Relaxed structures from a DFT study of the aqueous cleavage of the Ge-O bond of Ge(GeH3)3-OH (a cluster model of germanium) by HF; 3 further explicit waters

They can include metastable forms and fragments. Learned potentials proposed many of the starting structures.

The reactants' complex (1 F, 4 Ge, 17 H and 4 O atoms, singlet), relaxed in B3LYP-D4 in a continuum of water:
26
pbc="F F F"
Ge -0.762 -2.662 1.893
Ge 0.629 -1.181 0.536
Ge -0.037 -1.104 -1.818
Ge 3.03 -1.461 0.873
O 0.32 0.529 1.256
F 1.533 2.342 0.364
O -2.26 1.138 1.123
O 0.233 2.823 -1.947
O -2.37 2.16 -1.393
H -2.255 -2.349 1.672
H -0.491 -4.124 1.488
H -0.426 -2.481 3.386
H 0.149 -2.509 -2.429
H 0.837 -0.106 -2.603
H -1.516 -0.695 -1.954
H 3.373 -1.351 2.372
H 3.807 -0.38 0.097
H 3.45 -2.851 0.359
H 0.979 1.499 0.778
H 0.746 2.667 -1.121
H -2.531 1.833 1.742
H -0.653 0.771 1.245
H -1.433 2.396 -1.613
H 0.559 2.151 -2.566
H -2.57 1.4 -1.962
H -2.345 1.544 0.219

The products' complex (1 F, 4 Ge, 17 H and 4 O atoms, singlet), relaxed in B3LYP-D4 in a continuum of water:
26
pbc="F F F"
Ge 1.896 -0.643 -1.036
Ge -0.385 -0.523 -1.914
Ge -1.272 1.727 -2.27
Ge -1.953 -2.23 -1.14
O -0.935 0.26 0.665
F -0.093 -1.084 -3.668
O 0.428 -1.436 2.326
O 0.474 2.41 1.523
O 1.983 0.716 3.069
H 2.208 0.567 -0.137
H 2.103 -1.936 -0.222
H 2.883 -0.65 -2.222
H -2.687 1.847 -1.67
H -1.343 2.039 -3.78
H -0.359 2.769 -1.592
H -1.317 -3.067 -0.012
H -3.237 -1.57 -0.6
H -2.326 -3.168 -2.306
H -0.135 -0.908 1.71
H -1.882 0.416 0.796
H 1.895 0.852 4.024
H 0.95 -2.012 1.746
H 1.034 2.743 0.805
H -0.483 1.104 0.929
H 1.47 -0.108 2.875
H 1.082 1.885 2.102
